Relaxed structures: Pm-3m TmAu(111) on Pa-3 RuSe2(100)

5 cells of TmAu(111) on 3 of RuSe2(100), with [1-21] along [011]; the film is strained by +1.8% and −2.0% in the plane and +0.3% along its normal. The learned potential PET-MAD placed the film on the substrate, for up to three pairs of terminations. DFT then relaxed up to 6 Å on each side of the interface, with the rest of the substrate held and the rest of the film rigid, and the same atoms of each slab alone.

The interface (30 Au, 48 Ru, 96 Se and 30 Tm atoms), relaxed in r2SCAN+rVV10:
204
Lattice="5.9569 5.9569 0 -11.9137 5.9569 0 0 0 50.4" pbc="T T F"
Se -0.731 0.703 7.485
Se -2.25 3.687 7.483
Se -6.688 6.66 7.485
Se -0.731 6.66 7.485
Se -8.206 9.644 7.483
Se -2.25 9.644 7.483
Ru -0.069 2.888 8.305
Ru -8.867 5.866 8.307
Ru -2.91 5.866 8.307
Ru 3.046 5.866 8.307
Ru -6.026 8.845 8.305
Ru -0.069 8.845 8.305
Se -3.697 2.216 8.815
Se -5.238 5.192 8.817
Se 0.719 5.192 8.817
Se -9.654 8.173 8.815
Se -3.697 8.173 8.815
Se -5.238 11.149 8.817
Se -0.719 2.257 10.451
Se -8.214 5.235 10.452
Se -2.257 5.235 10.452
Se 3.7 5.235 10.452
Se -6.675 8.213 10.451
Se -0.719 8.213 10.451
Ru 0.002 0.006 11.146
Ru -2.975 2.984 11.145
Ru 2.982 2.984 11.145
Ru -5.955 5.963 11.146
Ru 0.002 5.963 11.146
Ru -2.975 8.941 11.145
Se -5.23 3.71 11.862
Se 0.727 3.71 11.862
Se -9.66 6.691 11.863
Se -3.704 6.691 11.863
Se 2.253 6.691 11.863
Se -5.23 9.667 11.862
Se -0.714 0.714 13.416
Se -2.265 3.692 13.416
Se 3.692 3.692 13.416
Se -6.671 6.671 13.416
Se -0.714 6.671 13.416
Se -2.264 9.649 13.416
Ru -5.957 2.978 14.13
Ru 0 2.978 14.13
Ru -8.935 5.957 14.13
Ru -2.978 5.957 14.13
Ru 2.978 5.957 14.13
Ru -5.957 8.935 14.13
Se -3.692 2.265 14.844
Se 2.264 2.265 14.844
Se -5.243 5.243 14.844
Se 0.714 5.243 14.844
Se -3.692 8.221 14.844
Se -5.243 11.2 14.844
Se -0.714 2.265 16.395
Se -8.221 5.243 16.395
Se -2.265 5.243 16.395
Se 3.692 5.243 16.395
Se -6.671 8.221 16.395
Se -0.714 8.221 16.395
Ru 0 0 17.109
Ru -2.978 2.978 17.109
Ru 2.978 2.978 17.109
Ru -5.957 5.957 17.109
Ru 0 5.957 17.109
Ru -2.978 8.935 17.109
Se -5.243 3.692 17.823
Se 0.714 3.692 17.823
Se -9.649 6.671 17.823
Se -3.692 6.671 17.823
Se 2.264 6.671 17.823
Se -5.243 9.649 17.823
Se -0.714 0.714 19.373
Se -2.265 3.692 19.373
Se 3.692 3.692 19.373
Se -6.671 6.671 19.373
Se -0.714 6.671 19.373
Se -2.264 9.649 19.373
Ru -5.957 2.978 20.087
Ru 0 2.978 20.087
Ru -8.935 5.957 20.087
Ru -2.978 5.957 20.087
Ru 2.978 5.957 20.087
Ru -5.957 8.935 20.087
Se -3.692 2.265 20.801
Se 2.264 2.265 20.801
Se -5.243 5.243 20.801
Se 0.714 5.243 20.801
Se -3.692 8.221 20.801
Se -5.243 11.2 20.801
Se -0.714 2.265 22.352
Se -8.221 5.243 22.352
Se -2.265 5.243 22.352
Se 3.692 5.243 22.352
Se -6.671 8.221 22.352
Se -0.714 8.221 22.352
Ru 0 0 23.066
Ru -2.978 2.978 23.066
Ru 2.978 2.978 23.066
Ru -5.957 5.957 23.066
Ru 0 5.957 23.066
Ru -2.978 8.935 23.066
Se -5.243 3.692 23.78
Se 0.714 3.692 23.78
Se -9.649 6.671 23.78
Se -3.692 6.671 23.78
Se 2.264 6.671 23.78
Se -5.243 9.649 23.78
Se -0.725 0.728 25.308
Se 3.698 3.697 25.314
Se -6.661 6.678 25.321
Se -0.722 6.666 25.311
Se -2.234 9.678 25.288
Se -2.269 3.66 25.389
Ru -2.986 5.949 26.037
Ru 2.96 5.956 26.007
Ru -5.922 8.948 25.978
Ru -5.949 2.996 26.07
Ru 0.014 2.958 26.097
Ru -8.913 5.981 26.065
Se -3.667 8.214 26.655
Se -5.229 11.188 26.682
Se -5.238 5.224 26.772
Se 0.68 5.232 26.752
Se -3.697 2.227 26.916
Se -9.599 8.221 26.864
Se 3.574 5.282 28.238
Se -0.736 8.231 28.247
Se -6.527 8.286 28.288
Se -0.682 2.067 28.437
Se -8.236 5.235 28.381
Se -2.218 5.247 28.435
Ru -2.917 8.847 28.823
Ru -6.09 11.579 28.845
Ru 0.044 6.116 28.917
Ru -8.783 9.015 29.009
Ru -5.875 5.977 29.055
Ru -2.926 2.844 29.237
Se 1.219 4.197 30.032
Se -4.979 3.966 30.148
Tm 2.79 6.513 30.621
Tm -6.276 8.299 30.91
Tm 0.222 1.919 31.006
Tm -7.639 4.799 31.004
Tm -2.765 5.667 31.019
Se -8.936 7.345 30.957
Se -3.465 8.465 31.127
Se -6.619 11.099 31.179
Se 0.035 6.767 31.334
Au -2.045 2.902 32.496
Au -5.676 6.179 32.833
Tm -4.871 3.279 32.926
Au 2.459 4.069 32.918
Au -10.502 5.356 33.108
Au -1.487 7.84 33.089
Tm -0.159 5.017 33.495
Tm 4.522 6.028 33.704
Tm -8.49 7.26 33.685
Tm -4.005 8.52 33.864
Au -3.092 5.472 34.109
Au -7.592 4.449 34.343
Au 0.492 2.176 34.374
Au 1.864 6.895 34.757
Au -6.655 9.245 34.764
Tm -2.197 3.01 35.502
Tm -5.716 6.288 35.645
Tm 2.533 4.074 35.729
Tm -10.515 5.358 35.837
Tm -1.009 7.707 35.764
Au -0.22 4.921 36.569
Au 4.539 6.172 36.613
Au -4.912 3.667 36.712
Au -8.483 7.293 36.685
Au -3.814 8.455 36.751
Tm 0.597 2.12 37.602
Tm -7.742 4.503 37.602
Tm -2.977 5.694 37.602
Tm 1.789 6.885 37.602
Tm -6.551 9.268 37.602
Au -2.208 2.889 38.929
Au 2.557 4.08 38.929
Au -5.782 6.463 38.929
Au -1.017 7.655 38.929
Au -4.591 11.229 38.929
Tm -4.966 3.706 39.717
Tm -0.201 4.897 39.717
Tm 4.565 6.089 39.717
Tm -8.54 7.28 39.717
Tm -3.775 8.471 39.717
Au 0.614 2.14 40.645
Au -7.725 4.522 40.645
Au -2.96 5.714 40.645
Au 1.806 6.905 40.645
Au -6.534 9.288 40.645
Tm -2.178 2.92 41.95
Tm 2.587 4.112 41.95
Tm -10.518 5.303 41.95
Tm -5.752 6.495 41.95
Tm -0.987 7.686 41.95
Au -4.922 3.75 42.57
Au -0.156 4.942 42.57
Au 4.609 6.133 42.57
Au -8.496 7.325 42.57
Au -3.73 8.516 42.57

The strained slab of Pm-3m TmAu(111) alone (30 Au and 30 Tm atoms), relaxed in r2SCAN+rVV10:
60
Lattice="5.9569 5.9569 0 -11.9137 5.9569 0 0 0 25.6" pbc="T T F"
Tm 0.625 2.07 7.538
Tm -7.715 4.452 7.538
Tm -2.949 5.643 7.538
Tm 1.816 6.836 7.538
Tm -6.524 9.218 7.538
Au -2.147 2.863 8.401
Au 2.619 4.054 8.397
Au -10.486 5.245 8.399
Au -5.721 6.436 8.399
Au -0.955 7.628 8.399
Tm -4.929 3.661 9.454
Tm -0.163 4.852 9.454
Tm 4.602 6.043 9.453
Tm -8.503 7.235 9.453
Tm -3.738 8.426 9.453
Au 0.644 2.072 10.431
Au -7.695 4.455 10.431
Au -2.929 5.647 10.43
Au 1.836 6.839 10.432
Au -6.504 9.22 10.432
Tm -2.135 2.885 11.487
Tm 2.63 4.076 11.487
Tm -10.475 5.268 11.487
Tm -5.71 6.458 11.487
Tm -0.945 7.65 11.487
Au -4.907 3.696 12.441
Au -0.141 4.888 12.441
Au 4.624 6.08 12.437
Au -8.48 7.271 12.439
Au -3.716 8.463 12.441
Tm 0.653 2.102 13.428
Tm -7.686 4.485 13.428
Tm -2.921 5.676 13.428
Tm 1.845 6.868 13.428
Tm -6.495 9.25 13.428
Au -2.152 2.871 14.755
Au 2.613 4.063 14.755
Au -10.492 5.254 14.755
Au -5.726 6.445 14.755
Au -0.961 7.637 14.755
Tm -4.91 3.688 15.543
Tm -0.144 4.879 15.543
Tm 4.621 6.071 15.543
Tm -8.484 7.262 15.543
Tm -3.718 8.454 15.543
Au 0.671 2.122 16.471
Au -7.669 4.505 16.471
Au -2.903 5.696 16.471
Au 1.862 6.887 16.471
Au -6.478 9.27 16.471
Tm -2.122 2.903 17.776
Tm 2.643 4.094 17.776
Tm -10.462 5.285 17.776
Tm -5.696 6.477 17.776
Tm -0.931 7.668 17.776
Au -4.865 3.733 18.396
Au -0.1 4.924 18.396
Au 4.666 6.115 18.396
Au -8.439 7.307 18.396
Au -3.674 8.498 18.396

The interface (30 Au, 48 Ru, 96 Se and 30 Tm atoms), relaxed in r2SCAN+rVV10:
204
Lattice="5.9569 5.9569 0 -11.9137 5.9569 0 0 0 50.4" pbc="T T F"
Se -2.25 3.687 7.549
Se -8.206 9.644 7.549
Se -2.25 9.644 7.549
Se -0.731 0.703 7.551
Se -6.688 6.66 7.551
Se -0.731 6.66 7.551
Ru -0.069 2.888 8.371
Ru -8.867 5.866 8.373
Ru -2.91 5.866 8.373
Ru 3.046 5.866 8.373
Ru -6.026 8.845 8.371
Ru -0.069 8.845 8.371
Se -3.697 2.216 8.881
Se -5.238 5.192 8.882
Se 0.719 5.192 8.882
Se -9.654 8.173 8.881
Se -3.697 8.173 8.881
Se -5.238 11.149 8.882
Se -0.719 2.257 10.517
Se -8.214 5.235 10.517
Se -2.257 5.235 10.517
Se 3.7 5.235 10.517
Se -6.675 8.213 10.517
Se -0.719 8.213 10.517
Ru 0.002 0.006 11.211
Ru -2.975 2.984 11.211
Ru 2.982 2.984 11.211
Ru -5.955 5.963 11.211
Ru 0.002 5.963 11.211
Ru -2.975 8.941 11.211
Se -5.23 3.71 11.927
Se 0.727 3.71 11.927
Se -9.66 6.691 11.929
Se -3.704 6.691 11.929
Se 2.253 6.691 11.929
Se -5.23 9.667 11.927
Se -0.714 0.714 13.482
Se -2.265 3.692 13.482
Se 3.692 3.692 13.482
Se -6.671 6.671 13.482
Se -0.714 6.671 13.482
Se -2.264 9.649 13.482
Ru -5.957 2.978 14.196
Ru 0 2.978 14.196
Ru -8.935 5.957 14.196
Ru -2.978 5.957 14.196
Ru 2.978 5.957 14.196
Ru -5.957 8.935 14.196
Se -3.692 2.265 14.91
Se 2.264 2.265 14.91
Se -5.243 5.243 14.91
Se 0.714 5.243 14.91
Se -3.692 8.221 14.91
Se -5.243 11.2 14.91
Se -0.714 2.265 16.46
Se -8.221 5.243 16.46
Se -2.265 5.243 16.46
Se 3.692 5.243 16.46
Se -6.671 8.221 16.46
Se -0.714 8.221 16.46
Ru 0 0 17.174
Ru -2.978 2.978 17.174
Ru 2.978 2.978 17.174
Ru -5.957 5.957 17.174
Ru 0 5.957 17.174
Ru -2.978 8.935 17.174
Se -5.243 3.692 17.888
Se 0.714 3.692 17.888
Se -9.649 6.671 17.888
Se -3.692 6.671 17.888
Se 2.264 6.671 17.888
Se -5.243 9.649 17.888
Se -0.714 0.714 19.439
Se -2.265 3.692 19.439
Se 3.692 3.692 19.439
Se -6.671 6.671 19.439
Se -0.714 6.671 19.439
Se -2.264 9.649 19.439
Ru -5.957 2.978 20.153
Ru 0 2.978 20.153
Ru -8.935 5.957 20.153
Ru -2.978 5.957 20.153
Ru 2.978 5.957 20.153
Ru -5.957 8.935 20.153
Se -3.692 2.265 20.866
Se 2.264 2.265 20.866
Se -5.243 5.243 20.866
Se 0.714 5.243 20.866
Se -3.692 8.221 20.866
Se -5.243 11.2 20.866
Se -0.714 2.265 22.417
Se -8.221 5.243 22.417
Se -2.265 5.243 22.417
Se 3.692 5.243 22.417
Se -6.671 8.221 22.417
Se -0.714 8.221 22.417
Ru 0 0 23.131
Ru -2.978 2.978 23.131
Ru 2.978 2.978 23.131
Ru -5.957 5.957 23.131
Ru 0 5.957 23.131
Ru -2.978 8.935 23.131
Se -5.243 3.692 23.845
Se 0.714 3.692 23.845
Se -9.649 6.671 23.845
Se -3.692 6.671 23.845
Se 2.264 6.671 23.845
Se -5.243 9.649 23.845
Se -0.719 0.728 25.382
Se -2.26 3.705 25.394
Se 3.697 3.704 25.389
Se -6.675 6.676 25.386
Se -0.711 6.67 25.4
Se -2.264 9.651 25.391
Ru 0.011 2.991 26.117
Ru -8.935 5.953 26.114
Ru -2.981 5.963 26.135
Ru 2.981 5.964 26.118
Ru -5.964 8.937 26.102
Ru 0.001 8.933 26.108
Se -3.684 2.259 26.81
Se 2.272 2.273 26.819
Se 0.722 5.238 26.834
Se -5.246 5.253 26.809
Se -3.704 8.228 26.833
Se -5.252 11.214 26.784
Se -0.727 2.26 28.383
Se -8.174 5.198 28.4
Se -2.233 5.251 28.424
Se 3.709 5.262 28.41
Se -6.72 8.211 28.359
Se -0.754 8.186 28.361
Ru -5.958 5.966 29.05
Ru 0.015 0.019 29.053
Ru -2.965 2.984 29.07
Ru 2.98 3.004 29.051
Ru -0.03 6.001 29.126
Ru -2.969 8.903 29.081
Se -5.182 3.762 29.674
Se -9.646 6.743 29.68
Se -5.192 9.712 29.706
Se 2.148 6.775 29.841
Se 0.767 3.749 29.911
Se -3.797 6.731 29.853
Tm -1.43 1.551 31.172
Au -1.359 8.081 31.407
Au -2.905 4.136 31.545
Au -6.611 7.258 31.46
Au 2.923 4.752 31.615
Au -11.116 5.623 31.735
Tm -0.366 5.343 31.987
Tm -4.159 8.737 32.067
Tm -5.905 4.512 32.161
Tm -9.329 7.908 32.204
Au -7.015 9.613 33.367
Au -8.665 5.094 33.479
Au -3.634 6.14 33.533
Au 0.992 7.538 33.486
Au 0.083 2.816 33.589
Tm -2.751 3.395 34.244
Tm 2.204 4.839 34.327
Tm -6.416 7.019 34.341
Tm -1.635 8.238 34.278
Tm -11.366 5.914 34.397
Au -5.518 4.245 35.336
Au -0.796 5.433 35.255
Au -9.25 7.848 35.327
Au -4.393 9.051 35.346
Au 3.966 6.792 35.571
Tm -8.364 5.1 36.369
Tm -3.564 6.277 36.38
Tm 1.144 7.487 36.381
Tm -7.153 9.815 36.405
Tm 0.026 2.79 36.451
Au -2.778 3.526 37.265
Au 1.988 4.717 37.265
Au -11.117 5.909 37.265
Au -6.352 7.1 37.265
Au -1.586 8.291 37.265
Tm -5.557 4.321 38.377
Tm -0.791 5.512 38.377
Tm 3.974 6.704 38.377
Tm -9.131 7.895 38.377
Tm -4.365 9.086 38.377
Au -0.015 2.72 39.587
Au -8.354 5.103 39.587
Au -3.589 6.294 39.587
Au 1.177 7.485 39.587
Au -7.163 9.868 39.587
Tm -2.779 3.53 40.479
Tm 1.986 4.722 40.479
Tm -11.119 5.913 40.479
Tm -6.353 7.104 40.479
Tm -1.588 8.296 40.479
Au -5.554 4.333 41.496
Au -0.789 5.525 41.496
Au 3.977 6.716 41.496
Au -9.129 7.907 41.496
Au -4.363 9.099 41.496
Tm -0.002 2.744 42.538
Tm -8.342 5.127 42.538
Tm -3.576 6.318 42.538
Tm 1.189 7.51 42.538
Tm -7.15 9.892 42.538

The strained slab of Pm-3m TmAu(111) alone (30 Au and 30 Tm atoms), relaxed in r2SCAN+rVV10:
60
Lattice="5.9569 5.9569 0 -11.9137 5.9569 0 0 0 25.6" pbc="T T F"
Au -2.824 3.448 7.511
Au 1.941 4.639 7.511
Au -11.164 5.831 7.511
Au -6.398 7.022 7.511
Au -1.633 8.213 7.511
Tm -5.576 4.277 8.111
Tm -0.811 5.468 8.111
Tm 3.955 6.66 8.111
Tm -9.15 7.851 8.111
Tm -4.385 9.043 8.111
Au -0.024 2.684 9.281
Au -8.364 5.067 9.281
Au -3.598 6.258 9.281
Au 1.167 7.45 9.281
Au -7.172 9.832 9.281
Tm -2.784 3.492 10.225
Tm 1.982 4.684 10.225
Tm -11.123 5.875 10.225
Tm -6.358 7.066 10.225
Tm -1.592 8.258 10.225
Au -5.55 4.297 11.118
Au -0.784 5.489 11.118
Au 3.981 6.68 11.118
Au -9.124 7.871 11.118
Au -4.359 9.063 11.118
Tm 0.008 2.722 12.281
Tm -8.332 5.105 12.281
Tm -3.566 6.296 12.281
Tm 1.199 7.488 12.281
Tm -7.141 9.871 12.281
Au -2.759 3.531 13.132
Au 2.007 4.723 13.132
Au -11.098 5.914 13.132
Au -6.333 7.105 13.132
Au -1.568 8.297 13.132
Tm -5.538 4.327 14.245
Tm -0.772 5.518 14.245
Tm 3.993 6.709 14.245
Tm -9.112 7.901 14.245
Tm -4.346 9.092 14.245
Au 0.004 2.725 15.454
Au -8.335 5.108 15.454
Au -3.57 6.3 15.454
Au 1.196 7.491 15.454
Au -7.144 9.874 15.454
Tm -2.76 3.536 16.347
Tm 2.005 4.727 16.347
Tm -11.1 5.919 16.347
Tm -6.334 7.11 16.347
Tm -1.569 8.301 16.347
Au -5.535 4.339 17.363
Au -0.77 5.53 17.363
Au 3.996 6.722 17.363
Au -9.11 7.913 17.363
Au -4.344 9.104 17.363
Tm 0.017 2.75 18.405
Tm -8.323 5.133 18.405
Tm -3.557 6.324 18.405
Tm 1.208 7.515 18.405
Tm -7.131 9.898 18.405
